Relaxed point defects in Ru2Ge3 (Pbcn)

Each is one defect in a periodic cell, named by the atoms that it adds and removes. Nearby atoms may have rearranged, and its site needn't be the most stable one. Unless it was free, the lattice is the bulk crystal's, which may come from another functional.

One interstitial Ni atom (Ge48NiRu32), relaxed in r2SCAN with the lattice free:
81
Lattice="0.0018 9.2755 5.7375 0.0018 -9.2755 5.7375 11.482 0 -5.7339" pbc="T T T"
Ge 9.475 -0.612 -3.36
Ge 10.631 2.03 -2.685
Ge 9.958 -3.702 -2.308
Ge 7.237 0.981 -2.312
Ru 5.739 -0.69 -1.455
Ru 8.676 -1.759 -1.392
Ru 8.572 2.889 -1.383
Ge 4.251 0.982 -0.582
Ge 7.749 -4.011 -0.499
Ge 9.551 0.668 -0.529
Ge 7.787 5.212 -0.466
Ge 4.865 -2.769 -0.401
Ge 10.63 -2.012 0.241
Ge 6.598 2.677 0.256
Ge 10.639 7.279 0.253
Ge 9.929 -5.573 0.544
Ge 7.468 -0.715 0.5
Ge 2.012 -0.632 0.474
Ge 9.947 3.685 0.567
Ru 5.744 -4.384 1.43
Ru 2.905 -2.902 1.369
Ni 5.744 -1.825 1.43
Ru 0.011 0.39 1.428
Ru 11.476 0.39 1.432
Ru 5.744 0.764 1.43
Ru 2.831 1.716 1.381
Ru 5.744 5.042 1.43
Ru 8.666 -7.559 1.481
Ru 8.583 -2.902 1.491
Ru 8.656 1.716 1.479
Ru 8.581 6.374 1.49
Ge 1.54 3.685 2.293
Ge 7.801 -5.258 2.356
Ge 4.019 -0.715 2.36
Ge 9.475 -0.632 2.386
Ge 7.755 4.031 2.384
Ge 4.895 -6.613 2.59
Ge 0.858 -2.012 2.619
Ge 4.89 2.677 2.604
Ge 10.632 1.984 3.106
Ge 6.611 6.66 3.081
Ge 6.622 -2.769 3.262
Ge 3.7 5.212 3.327
Ge 3.738 -4.011 3.359
Ge 9.968 -3.689 3.426
Ge 1.936 0.668 3.389
Ge 7.236 0.982 3.442
Ru 2.922 -6.389 4.246
Ru 2.915 2.889 4.243
Ru 2.812 7.509 4.23
Ru 0.003 -5.342 4.297
Ru 5.744 -5.027 4.308
Ru 2.811 -1.759 4.252
Ru 5.748 -0.69 4.315
Ru 0.003 -0.441 4.297
Ru 0.003 3.937 4.297
Ru 5.745 4.249 4.29
Ru 8.677 -1.766 4.368
Ru 8.567 2.887 4.352
Ge 1.529 -3.702 5.169
Ge 9.474 0.607 5.222
Ge 4.25 0.981 5.172
Ge 1.521 5.586 5.172
Ge 0.857 -7.291 5.491
Ge 4.878 -2.616 5.517
Ge 0.856 2.03 5.545
Ge 6.594 2.663 6.008
Ge 3.734 -5.244 6.213
Ge 2.012 -0.612 6.22
Ge 3.688 4.018 6.242
Ge 7.31 -0.925 6.291
Ru 2.908 -2.901 7.108
Ru 2.823 1.717 7.117
Ru 0.002 -3.962 7.165
Ru 5.745 0.674 7.168
Ru 0.005 5.313 7.167
Ge 4.181 -0.925 8.044
Ge 1.56 3.703 8.054
Ge 0.85 -1.997 8.345
Ge 2.017 0.607 9.113
Ru 0.004 -0.412 10.035
